Relaxed structures from a DFT study of an adatom of Ti on free-standing monolayer h-BN

They can include metastable forms and reference structures, such as a clean host or a free molecule. Learned potentials proposed many of the starting structures, and made any amorphous part.

A slab (B81N81Ti, charge -1, net moment 3 μB), relaxed in rev-vdW-DF2:
163
Lattice="22.5838 0 0 -11.2919 19.5581 0 0 0 16" pbc="T T F"
N 0 1.465 6.949
N 8.769 16.653 6.949
B 0 0.018 6.997
B 2.513 0.002 7.004
B 5.017 -0.001 6.998
B 7.527 -0.001 6.994
B 10.037 -0.001 6.993
B 12.547 -0.001 6.992
B 15.057 -0.001 6.992
B 17.567 -0.001 6.995
B 20.071 0.002 7.002
N 5.019 1.449 7.001
N 7.528 1.449 6.999
N 10.037 1.449 6.997
N 12.546 1.449 6.996
N 15.056 1.449 6.997
N 17.565 1.449 6.999
N 2.51 1.451 6.992
N 20.074 1.451 6.991
B -1.254 2.178 6.971
B 1.254 2.178 6.972
B 3.762 2.172 6.997
B 6.271 2.172 7.001
B 8.781 2.172 6.999
B 11.292 2.173 6.998
B 13.802 2.172 6.998
B 16.313 2.172 6.999
B 18.822 2.172 6.995
N -1.256 3.628 6.97
N 1.256 3.628 6.971
N 3.764 3.623 6.989
N 6.273 3.622 6.998
N 8.783 3.622 7
N 11.292 3.622 6.999
N 13.801 3.622 6.999
N 16.31 3.622 6.997
N 18.82 3.623 6.988
B -2.509 4.347 6.981
B 0 4.348 6.971
B 2.509 4.347 6.981
B 5.017 4.346 6.993
B 7.527 4.346 6.999
B 10.037 4.346 7
B 12.547 4.346 7
B 15.057 4.346 6.998
B 17.567 4.346 6.992
N -2.51 5.798 6.979
N 0 5.798 6.973
N 2.51 5.798 6.979
N 5.019 5.796 6.989
N 7.528 5.795 6.996
N 10.037 5.795 6.999
N 12.547 5.795 6.999
N 15.056 5.795 6.996
N 17.565 5.796 6.989
B -3.764 6.52 6.984
B -1.255 6.52 6.976
B 1.255 6.52 6.976
B 3.764 6.52 6.984
B 6.273 6.519 6.992
B 8.782 6.52 6.997
B 11.292 6.52 7
B 13.802 6.52 6.997
B 16.311 6.519 6.992
N -3.764 7.969 6.982
N -1.255 7.97 6.976
N 1.255 7.97 6.976
N 3.764 7.969 6.981
N 6.273 7.968 6.989
N 8.782 7.968 6.996
N 11.292 7.968 6.999
N 13.801 7.968 6.996
N 16.311 7.968 6.989
B -5.018 8.693 6.985
B -2.509 8.693 6.979
B 0 8.693 6.975
B 2.509 8.693 6.978
B 5.018 8.693 6.984
B 7.528 8.693 6.992
B 10.037 8.694 6.998
B 12.547 8.694 6.998
B 15.056 8.693 6.992
N -5.018 10.141 6.982
N -2.509 10.141 6.977
N 0 10.142 6.975
N 2.509 10.141 6.976
N 5.018 10.141 6.981
N 7.527 10.141 6.988
N 10.037 10.141 6.997
N 12.547 10.141 6.997
N 15.057 10.141 6.99
B -6.273 10.866 6.985
B -3.764 10.866 6.979
B -1.255 10.866 6.976
B 1.255 10.866 6.975
B 3.764 10.866 6.978
B 6.273 10.866 6.983
B 8.782 10.867 6.992
B 11.292 10.868 6.999
B 13.801 10.867 6.993
N -6.271 12.313 6.981
N -3.763 12.314 6.977
N -1.254 12.314 6.975
N 1.254 12.314 6.974
N 3.763 12.314 6.975
N 6.271 12.313 6.979
N 8.781 12.313 6.988
N 11.292 12.314 7
N 13.802 12.313 6.989
B -7.527 13.038 6.982
B -5.018 13.038 6.978
B -2.509 13.039 6.977
B 0 13.039 6.976
B 2.509 13.039 6.975
B 5.018 13.038 6.975
B 7.527 13.038 6.98
B 10.037 13.041 6.996
B 12.547 13.041 6.996
N -7.523 14.484 6.972
N -5.016 14.486 6.974
N -2.508 14.487 6.977
N 0 14.487 6.977
N 2.508 14.487 6.976
N 5.016 14.486 6.972
N 7.523 14.484 6.97
N 10.035 14.486 6.991
N 12.548 14.486 6.992
B -8.778 15.21 6.972
B -6.272 15.211 6.973
B -3.763 15.211 6.978
B -1.255 15.212 6.98
B 1.255 15.212 6.979
B 3.763 15.211 6.976
B 6.272 15.211 6.97
B 8.778 15.21 6.971
B 11.292 15.207 7.003
N -8.769 16.653 6.95
N -6.268 16.659 6.972
N -3.761 16.66 6.981
N -1.254 16.66 6.983
N 1.254 16.66 6.982
N 3.761 16.66 6.979
N 6.268 16.659 6.969
N 11.292 16.661 6.992
B -10.022 17.376 6.998
B -7.524 17.382 6.973
B -5.018 17.384 6.983
B -2.509 17.384 6.986
B 0 17.385 6.986
B 2.509 17.384 6.984
B 5.018 17.384 6.98
B 7.524 17.382 6.971
B 10.022 17.376 6.997
N -10.037 18.834 6.991
N -7.526 18.833 6.993
N -5.017 18.833 6.99
N -2.509 18.833 6.991
N 0 18.833 6.99
N 2.509 18.833 6.989
N 5.017 18.833 6.988
N 7.526 18.833 6.99
N 10.037 18.834 6.99
Ti 11.292 18.109 9.051

A slab (B144N144Ti, charge -1, net moment 3 μB), relaxed in r2SCAN+rVV10:
289
Lattice="29.9931 0 0 -14.9966 25.9748 0 0 0 16" pbc="T T F"
N 0 1.459 6.922
B -1.248 2.168 6.941
B 1.248 2.168 6.942
N -1.251 3.614 6.939
N 1.251 3.614 6.94
B 0 4.33 6.942
N 0 5.776 6.944
B -1.249 6.494 6.949
B 1.249 6.494 6.949
N -1.25 7.94 6.949
N 1.25 7.94 6.949
B 0 8.659 6.95
N 0 10.103 6.95
N -1.25 12.267 6.949
N 1.25 12.267 6.949
B 0 12.988 6.949
N -2.499 14.431 6.949
N 0 14.431 6.948
N 2.499 14.431 6.949
B -1.25 15.152 6.948
B 1.25 15.152 6.948
N -3.748 16.595 6.949
N -1.249 16.595 6.948
N 1.249 16.595 6.948
N 3.748 16.595 6.949
N 6.247 16.594 6.95
B -4.999 17.317 6.949
B -2.499 17.316 6.949
B 0 17.316 6.948
B 2.499 17.316 6.949
B 4.999 17.317 6.949
N -4.997 18.759 6.95
N -2.499 18.759 6.949
N 0 18.759 6.949
N 2.499 18.759 6.949
N 4.997 18.759 6.95
N 7.496 18.758 6.949
B 3.749 19.481 6.949
B 6.248 19.481 6.95
B 8.748 19.481 6.948
N -11.242 20.92 6.941
N -8.744 20.922 6.947
N 6.246 20.923 6.95
N 8.744 20.922 6.944
N 11.242 20.92 6.939
B -12.494 21.646 6.943
B -9.997 21.645 6.944
B 7.498 21.645 6.949
B 9.997 21.645 6.941
B 12.494 21.646 6.941
N -12.484 23.081 6.923
N -9.992 23.086 6.942
N 9.992 23.086 6.939
N 12.484 23.081 6.922
B -11.246 23.807 6.943
B 11.246 23.807 6.941
B 0 0.016 6.987
B 2.502 0.001 6.971
B 4.995 -0.002 6.965
B 7.495 -0.002 6.965
B 9.996 -0.001 6.964
B 12.496 -0.001 6.963
B 14.997 -0.001 6.963
B 17.497 -0.001 6.963
B 19.997 -0.001 6.964
B 22.498 -0.002 6.963
B 24.998 -0.002 6.963
B 27.491 0.001 6.97
N 2.5 1.446 6.957
N 4.999 1.443 6.968
N 7.498 1.443 6.969
N 9.998 1.443 6.967
N 12.497 1.443 6.966
N 14.997 1.443 6.965
N 17.496 1.443 6.966
N 19.995 1.443 6.967
N 22.495 1.443 6.967
N 24.994 1.443 6.966
N 27.493 1.446 6.956
B 3.746 2.163 6.964
B 6.245 2.162 6.97
B 8.745 2.163 6.969
B 11.246 2.164 6.966
B 13.746 2.164 6.967
B 16.247 2.164 6.967
B 18.747 2.163 6.97
B 21.248 2.163 6.968
B 23.748 2.162 6.968
B 26.248 2.163 6.963
N 3.749 3.61 6.958
N 6.248 3.608 6.968
N 8.748 3.607 6.97
N 11.247 3.607 6.967
N 13.747 3.607 6.969
N 16.246 3.607 6.969
N 18.746 3.607 6.971
N 21.245 3.607 6.969
N 23.745 3.608 6.966
N 26.244 3.61 6.957
B -2.498 4.329 6.951
B 2.498 4.329 6.951
B 4.996 4.328 6.963
B 7.495 4.328 6.969
B 9.996 4.328 6.97
B 12.496 4.328 6.969
B 14.997 4.329 6.969
B 17.497 4.328 6.969
B 19.997 4.328 6.97
B 22.498 4.328 6.968
B 24.997 4.328 6.962
N -2.5 5.776 6.951
N 2.5 5.776 6.951
N 4.999 5.774 6.96
N 7.498 5.772 6.966
N 9.997 5.772 6.967
N 12.497 5.772 6.97
N 14.997 5.772 6.97
N 17.496 5.772 6.97
N 19.996 5.772 6.967
N 22.495 5.772 6.966
N 24.994 5.774 6.96
B -3.748 6.494 6.956
B 3.748 6.494 6.956
B 6.247 6.493 6.963
B 8.746 6.493 6.966
B 11.246 6.493 6.969
B 13.746 6.493 6.97
B 16.247 6.493 6.97
B 18.747 6.493 6.969
B 21.247 6.493 6.966
B 23.746 6.493 6.963
N -3.749 7.939 6.955
N 3.749 7.939 6.955
N 6.248 7.938 6.961
N 8.748 7.937 6.966
N 11.247 7.937 6.969
N 13.747 7.937 6.97
N 16.246 7.937 6.97
N 18.746 7.937 6.969
N 21.245 7.937 6.966
N 23.745 7.938 6.961
B -4.998 8.658 6.959
B -2.499 8.658 6.953
B 2.499 8.658 6.952
B 4.998 8.658 6.959
B 7.497 8.658 6.963
B 9.997 8.658 6.967
B 12.497 8.659 6.969
B 14.997 8.659 6.97
B 17.496 8.659 6.969
B 19.996 8.658 6.967
B 22.496 8.658 6.963
N -4.999 10.102 6.956
N -2.499 10.103 6.954
N 2.499 10.103 6.954
N 4.999 10.102 6.956
N 7.498 10.102 6.961
N 9.997 10.101 6.965
N 12.497 10.101 6.969
N 14.997 10.101 6.97
N 17.496 10.101 6.969
N 19.996 10.101 6.965
N 22.495 10.102 6.961
B -6.248 10.823 6.958
B -3.749 10.823 6.954
B -1.25 10.823 6.952
B 1.25 10.823 6.952
B 3.749 10.823 6.954
B 6.248 10.823 6.958
B 8.747 10.823 6.963
B 11.247 10.824 6.967
B 13.747 10.824 6.969
B 16.246 10.824 6.969
B 18.746 10.824 6.967
B 21.246 10.823 6.963
N -6.248 12.266 6.956
N -3.749 12.267 6.952
N 3.749 12.267 6.952
N 6.248 12.266 6.956
N 8.747 12.266 6.961
N 11.247 12.266 6.966
N 13.747 12.266 6.97
N 16.246 12.266 6.97
N 18.746 12.266 6.966
N 21.246 12.266 6.961
B -7.498 12.988 6.958
B -4.999 12.988 6.954
B -2.499 12.988 6.95
B 2.499 12.988 6.95
B 4.999 12.988 6.954
B 7.498 12.988 6.958
B 9.997 12.989 6.963
B 12.497 12.989 6.969
B 14.997 12.99 6.97
B 17.496 12.989 6.969
B 19.996 12.989 6.963
N -7.497 14.43 6.956
N -4.998 14.43 6.952
N 4.998 14.43 6.952
N 7.497 14.43 6.956
N 9.997 14.43 6.961
N 12.497 14.431 6.966
N 14.997 14.431 6.969
N 17.496 14.431 6.966
N 19.996 14.43 6.962
B -8.748 15.153 6.958
B -6.248 15.152 6.954
B -3.749 15.152 6.95
B 3.749 15.152 6.95
B 6.248 15.152 6.954
B 8.748 15.153 6.957
B 11.247 15.154 6.963
B 13.747 15.155 6.968
B 16.246 15.155 6.968
B 18.746 15.154 6.963
N -8.746 16.594 6.956
N -6.247 16.594 6.95
N 8.746 16.594 6.955
N 11.246 16.594 6.96
N 13.746 16.595 6.967
N 16.247 16.595 6.967
N 18.747 16.594 6.961
B -9.997 17.318 6.957
B -7.498 17.317 6.953
B 7.498 17.317 6.952
B 9.997 17.318 6.956
B 12.497 17.32 6.962
B 14.997 17.321 6.968
B 17.496 17.32 6.963
N -9.995 18.757 6.952
N -7.496 18.758 6.951
N 9.995 18.758 6.95
N 12.495 18.759 6.957
N 14.997 18.759 6.967
N 17.498 18.759 6.958
B -11.247 19.482 6.952
B -8.748 19.481 6.95
B -6.248 19.481 6.951
B -3.749 19.481 6.952
B -1.25 19.481 6.95
B 1.25 19.481 6.95
B 11.247 19.482 6.95
B 13.747 19.485 6.963
B 16.247 19.485 6.964
N -6.246 20.923 6.951
N -3.748 20.923 6.954
N -1.249 20.923 6.952
N 1.249 20.923 6.952
N 3.748 20.923 6.95
N 13.745 20.923 6.956
N 16.248 20.923 6.957
B -7.498 21.645 6.951
B -4.999 21.645 6.953
B -2.499 21.645 6.954
B 0 21.645 6.954
B 2.499 21.645 6.954
B 4.999 21.645 6.953
B 14.997 21.643 6.971
N -7.495 23.087 6.953
N -4.997 23.088 6.956
N -2.499 23.088 6.956
N 0 23.088 6.956
N 2.499 23.088 6.956
N 4.997 23.088 6.956
N 7.495 23.087 6.951
N 14.997 23.087 6.966
B -13.733 23.802 6.988
B -8.748 23.809 6.953
B -6.249 23.809 6.958
B -3.75 23.81 6.959
B -1.25 23.81 6.958
B 1.25 23.81 6.958
B 3.75 23.809 6.958
B 6.249 23.809 6.956
B 8.748 23.809 6.951
B 13.733 23.802 6.988
N -13.746 25.254 6.966
N -11.245 25.252 6.958
N -8.746 25.252 6.959
N -6.247 25.252 6.962
N -3.748 25.253 6.961
N -1.249 25.253 6.961
N 1.249 25.253 6.961
N 3.749 25.253 6.962
N 6.247 25.252 6.961
N 8.746 25.252 6.957
N 11.245 25.252 6.956
N 13.745 25.254 6.965
Ti 14.996 24.531 9.078
